Relaxed structures from a DFT study of an adlayer of CH2CHCHCH2 on Ir(211)

They can include metastable forms and reference structures, such as a clean host or a free molecule. Learned potentials proposed many of the starting structures, and made any amorphous part.

A slab (C20H30Ir72), relaxed in rev-vdW-DF2 with the first 36 atoms held:
122
Lattice="10.5678 0 0 -2.1136 10.3543 0 0 0 27.5" pbc="T T F"
Ir 9.511 0.863 6
Ir 7.397 2.589 6
Ir 5.284 4.314 6
Ir 3.17 6.04 6
Ir 1.057 7.766 6
Ir -1.057 9.492 6
Ir 3.523 0 6.788
Ir 1.409 1.726 6.788
Ir -0.705 3.451 6.788
Ir 7.75 5.177 6.788
Ir 5.636 6.903 6.788
Ir 3.523 8.629 6.788
Ir 5.988 0.863 7.575
Ir 3.875 2.589 7.575
Ir 1.761 4.314 7.575
Ir -0.352 6.04 7.575
Ir 8.102 7.766 7.575
Ir 5.988 9.492 7.575
Ir 0 0 8.363
Ir 8.454 1.726 8.363
Ir 6.341 3.451 8.363
Ir 4.227 5.177 8.363
Ir 2.114 6.903 8.363
Ir 0 8.629 8.363
Ir 2.466 0.863 9.151
Ir 0.352 2.589 9.151
Ir 8.806 4.314 9.151
Ir 6.693 6.04 9.151
Ir 4.579 7.766 9.151
Ir 2.466 9.492 9.151
Ir 7.045 0 9.938
Ir 4.932 1.726 9.938
Ir 2.818 3.451 9.938
Ir 0.705 5.177 9.938
Ir -1.409 6.903 9.938
Ir 7.045 8.629 9.938
Ir 9.502 0.847 10.699
Ir 7.387 2.585 10.713
Ir 5.281 4.301 10.705
Ir 3.155 6.03 10.705
Ir 1.047 7.741 10.702
Ir -1.078 9.477 10.703
Ir 1.411 1.722 11.49
Ir -0.695 3.41 11.492
Ir 7.745 5.147 11.466
Ir 5.625 6.891 11.452
Ir 3.498 8.621 11.453
Ir 1.383 10.331 11.468
Ir 5.997 0.885 12.268
Ir 3.872 2.598 12.312
Ir 1.752 4.322 12.318
Ir -0.32 6.034 12.291
Ir 8.104 7.787 12.309
Ir 5.983 9.476 12.337
Ir 4.256 5.159 13.04
Ir -0.009 8.608 13.033
Ir 8.43 10.347 13.042
Ir 8.449 1.737 13.076
Ir 2.118 6.893 13.198
Ir 6.341 3.455 13.349
Ir 6.719 6.043 13.748
Ir 2.46 0.801 13.793
Ir 8.836 4.303 13.756
Ir 4.583 7.761 13.784
Ir 2.458 9.511 13.79
Ir 0.335 2.545 13.921
Ir 9.142 6.835 14.544
Ir 4.837 1.66 14.568
Ir 2.791 3.465 14.62
Ir 4.907 10.335 14.554
Ir 0.672 5.196 14.722
Ir 6.981 8.538 14.651
C 2.752 7.235 15.208
H 3.949 7.28 15.405
C 6.508 3.611 15.527
H 4.418 5.348 15.64
C 2.231 8.561 15.634
H -0.583 9.449 15.642
C 1.748 0.164 15.685
H 10.143 0.5 15.668
C 0.547 0.985 15.732
H 7.562 3.369 15.72
H 6.318 4.66 15.81
C 2.378 5.99 15.925
H 1.182 8.532 15.927
C 3.447 4.956 15.973
C 0.599 2.333 16.124
C 5.589 2.684 16.226
H 2.509 0.4 16.441
C 7.353 0.847 16.437
H 8.146 1.606 16.37
H 2.834 9.035 16.425
H -0.307 2.776 16.528
C 1.904 2.907 16.498
C -0.761 6.834 16.549
C 6 1.35 16.566
H 0.024 7.581 16.722
C 6.65 7.766 16.739
C 7.477 8.928 16.691
H 4.8 3.115 16.843
H 8.218 4.822 16.802
C -0.268 5.437 16.764
H 7.147 6.793 16.799
H 1.968 6.241 16.913
H 8.545 8.828 16.862
H 2.592 2.193 16.976
H 3.566 4.527 16.975
H 7.083 9.855 17.098
H 7.583 0.092 17.19
H 5.317 0.774 17.2
H 1.776 3.769 17.155
H 8.956 7.067 17.203
C 9.184 4.618 17.269
H 4.726 8.668 17.295
C 5.335 7.764 17.372
H 0.581 5.349 17.456
C 4.881 6.734 18.104
H 5.469 5.82 18.221
C 9.218 3.782 18.319
H 3.921 6.779 18.619
H 8.312 3.295 18.685
H -0.419 3.56 18.849

A slab (C24H36Ir72), relaxed in rev-vdW-DF2 with the first 36 atoms held:
132
Lattice="10.5678 0 0 -2.1136 10.3543 0 0 0 27.5" pbc="T T F"
Ir 9.511 0.863 6
Ir 7.397 2.589 6
Ir 5.284 4.314 6
Ir 3.17 6.04 6
Ir 1.057 7.766 6
Ir -1.057 9.492 6
Ir 3.523 0 6.788
Ir 1.409 1.726 6.788
Ir -0.705 3.451 6.788
Ir 7.75 5.177 6.788
Ir 5.636 6.903 6.788
Ir 3.523 8.629 6.788
Ir 5.988 0.863 7.575
Ir 3.875 2.589 7.575
Ir 1.761 4.314 7.575
Ir -0.352 6.04 7.575
Ir 8.102 7.766 7.575
Ir 5.988 9.492 7.575
Ir 0 0 8.363
Ir 8.454 1.726 8.363
Ir 6.341 3.451 8.363
Ir 4.227 5.177 8.363
Ir 2.114 6.903 8.363
Ir 0 8.629 8.363
Ir 2.466 0.863 9.151
Ir 0.352 2.589 9.151
Ir 8.806 4.314 9.151
Ir 6.693 6.04 9.151
Ir 4.579 7.766 9.151
Ir 2.466 9.492 9.151
Ir 7.045 0 9.938
Ir 4.932 1.726 9.938
Ir 2.818 3.451 9.938
Ir 0.705 5.177 9.938
Ir -1.409 6.903 9.938
Ir 7.045 8.629 9.938
Ir 9.505 0.851 10.701
Ir 7.39 2.59 10.7
Ir 5.278 4.302 10.702
Ir 3.163 6.042 10.7
Ir 1.051 7.754 10.701
Ir -1.064 9.493 10.7
Ir 1.408 1.702 11.487
Ir 9.84 3.429 11.483
Ir 7.749 5.153 11.487
Ir 5.612 6.881 11.483
Ir 3.522 8.605 11.487
Ir 1.385 10.332 11.483
Ir 5.996 0.853 12.258
Ir 3.849 2.608 12.306
Ir 1.769 4.305 12.258
Ir -0.378 6.06 12.306
Ir 8.109 7.756 12.258
Ir 5.963 9.511 12.306
Ir 8.438 1.705 13.024
Ir 4.211 5.157 13.024
Ir -0.016 8.608 13.024
Ir 10.553 0.02 13.181
Ir 6.326 3.471 13.181
Ir 2.098 6.922 13.181
Ir 0.356 2.599 13.786
Ir 6.697 6.051 13.786
Ir 2.47 9.502 13.786
Ir 2.487 0.821 13.917
Ir 8.828 4.272 13.917
Ir 4.601 7.724 13.917
Ir 4.896 1.654 14.511
Ir 0.669 5.105 14.511
Ir 7.01 8.557 14.511
Ir 7.032 0.012 14.696
Ir 2.805 3.464 14.696
Ir 9.146 6.915 14.696
C 0.097 0.276 15.318
C 6.438 3.728 15.318
C 2.211 7.179 15.318
H 7.92 2.211 15.506
H 3.693 5.662 15.505
H -0.535 9.113 15.505
C -0.137 1.701 15.6
C 7.8 3.29 15.568
C 6.204 5.153 15.601
C 3.572 6.741 15.567
C 1.977 8.604 15.6
C -0.655 10.193 15.567
H 9.399 1.888 15.832
H 5.681 3.047 15.797
H 5.173 5.34 15.832
H 1.454 6.498 15.797
H 0.945 8.791 15.831
H 7.794 9.95 15.797
C 2.451 0.676 16.107
C 8.792 4.128 16.107
C 4.565 7.579 16.107
H 0.478 2.095 16.415
H 6.819 5.546 16.415
H 2.591 8.997 16.415
H 3.354 0.24 16.522
H 9.695 3.692 16.522
H 5.467 7.144 16.522
H 2.141 1.603 16.566
H 8.482 5.056 16.566
H 4.254 8.507 16.566
C 7.832 0.057 16.709
C 3.606 3.508 16.708
C -0.622 6.96 16.709
H 8.698 0.709 16.814
H 4.473 4.159 16.814
H 0.245 7.612 16.815
C 6.555 0.661 16.926
H 6.533 1.751 16.885
C 2.33 4.112 16.926
H 2.309 5.203 16.884
C 8.669 7.564 16.926
H 8.648 8.654 16.885
H 3.782 2.528 17.161
H -0.445 5.981 17.162
H 5.896 9.432 17.161
C 5.569 0.16 17.887
H 4.625 0.712 17.925
C 1.343 3.613 17.887
H 0.399 4.166 17.924
C 7.683 7.064 17.887
H 6.739 7.616 17.924
C 1.525 2.646 18.805
C 7.865 6.097 18.806
C 3.638 9.547 18.805
H 2.455 2.081 18.884
H 8.796 5.532 18.885
H 4.569 8.983 18.884
H 0.738 2.399 19.518
H 7.078 5.85 19.519
H 2.851 9.3 19.519

A slab (C24H36Ir72), relaxed in rev-vdW-DF2 with the first 36 atoms held:
132
Lattice="10.5678 0 0 -2.1136 10.3543 0 0 0 27.5" pbc="T T F"
Ir 9.511 0.863 6
Ir 7.397 2.589 6
Ir 5.284 4.314 6
Ir 3.17 6.04 6
Ir 1.057 7.766 6
Ir -1.057 9.492 6
Ir 3.523 0 6.788
Ir 1.409 1.726 6.788
Ir -0.705 3.451 6.788
Ir 7.75 5.177 6.788
Ir 5.636 6.903 6.788
Ir 3.523 8.629 6.788
Ir 5.988 0.863 7.575
Ir 3.875 2.589 7.575
Ir 1.761 4.314 7.575
Ir -0.352 6.04 7.575
Ir 8.102 7.766 7.575
Ir 5.988 9.492 7.575
Ir 0 0 8.363
Ir 8.454 1.726 8.363
Ir 6.341 3.451 8.363
Ir 4.227 5.177 8.363
Ir 2.114 6.903 8.363
Ir 0 8.629 8.363
Ir 2.466 0.863 9.151
Ir 0.352 2.589 9.151
Ir 8.806 4.314 9.151
Ir 6.693 6.04 9.151
Ir 4.579 7.766 9.151
Ir 2.466 9.492 9.151
Ir 7.045 0 9.938
Ir 4.932 1.726 9.938
Ir 2.818 3.451 9.938
Ir 0.705 5.177 9.938
Ir -1.409 6.903 9.938
Ir 7.045 8.629 9.938
Ir 9.501 0.853 10.705
Ir 7.375 2.577 10.715
Ir 5.273 4.298 10.692
Ir 3.148 6.044 10.694
Ir 1.041 7.75 10.691
Ir -1.077 9.49 10.69
Ir 1.403 1.712 11.483
Ir 9.85 3.425 11.481
Ir 7.749 5.136 11.468
Ir 5.612 6.872 11.45
Ir 3.524 8.611 11.46
Ir 1.389 10.339 11.468
Ir 6.003 0.855 12.282
Ir 1.765 4.312 12.27
Ir -0.377 6.05 12.336
Ir 8.106 7.754 12.255
Ir 5.974 9.512 12.304
Ir 3.85 2.586 12.351
Ir 4.166 5.194 13.004
Ir -0.032 8.639 12.972
Ir -0.005 0.033 13.129
Ir 8.437 1.737 13.054
Ir 6.318 3.508 13.183
Ir 2.088 6.963 13.179
Ir 6.74 6.066 13.741
Ir 0.352 2.586 13.825
Ir 4.599 7.701 13.803
Ir 2.527 9.514 13.759
Ir 8.859 4.266 13.862
Ir 2.552 0.82 13.952
Ir 6.997 8.524 14.498
Ir 5.03 1.697 14.563
Ir 0.768 5.153 14.559
Ir 2.781 3.385 14.716
Ir 9.094 6.822 14.7
Ir 4.912 10.255 14.741
C 5.893 4.282 15.181
C 1.723 7.721 15.187
C 0.059 0.156 15.271
H 4.843 4.554 15.3
H 0.706 8.054 15.321
H -0.647 8.928 15.417
H 6.511 5.17 15.54
C -0.715 10.012 15.499
C -0.216 1.575 15.567
H 2.419 8.529 15.579
H 9.281 1.71 15.69
C 4.348 6.974 15.806
H 7.751 9.838 15.766
C 6.219 3.059 15.943
C 1.917 6.448 15.92
C 8.556 3.875 16.003
C 2.439 0.4 16.067
H 8.181 4.886 16.19
C 3.272 6.104 16.163
H 5.303 6.642 16.211
H 4.119 7.987 16.165
C 7.579 2.886 16.293
H 0.335 1.975 16.427
H 1.197 10.221 16.44
H 9.527 3.719 16.481
H 2.154 1.288 16.606
C 5.667 9.949 16.736
H 5.538 2.771 16.756
H 1.281 6.295 16.803
C -0.919 6.84 16.778
H 7.851 2.054 16.941
C 3.326 3.151 16.928
H 3.475 5.367 16.928
C 8.329 7.36 16.925
H 8.586 0.291 16.995
H 4.134 3.877 17.014
H -0.113 7.553 16.976
H 8.253 8.449 16.962
H 5.917 8.918 16.997
C 4.314 10.348 16.973
H 6.248 1.055 17.115
H 3.686 2.153 17.196
H -0.722 5.848 17.198
H 1.726 4.535 17.334
C 2.064 3.509 17.454
C 7.277 6.702 17.699
H 6.316 7.22 17.72
C 3.338 9.578 17.753
H 2.332 10.005 17.793
C 1.231 2.723 18.33
H 0.222 3.118 18.5
C 7.385 5.607 18.473
C 3.57 8.513 18.541
H 8.311 5.039 18.569
H 4.555 8.053 18.631
H 2.601 1.202 18.976
C 1.597 1.626 19.038
H 6.531 5.253 19.054
H 2.77 8.079 19.141
H 0.899 1.141 19.719
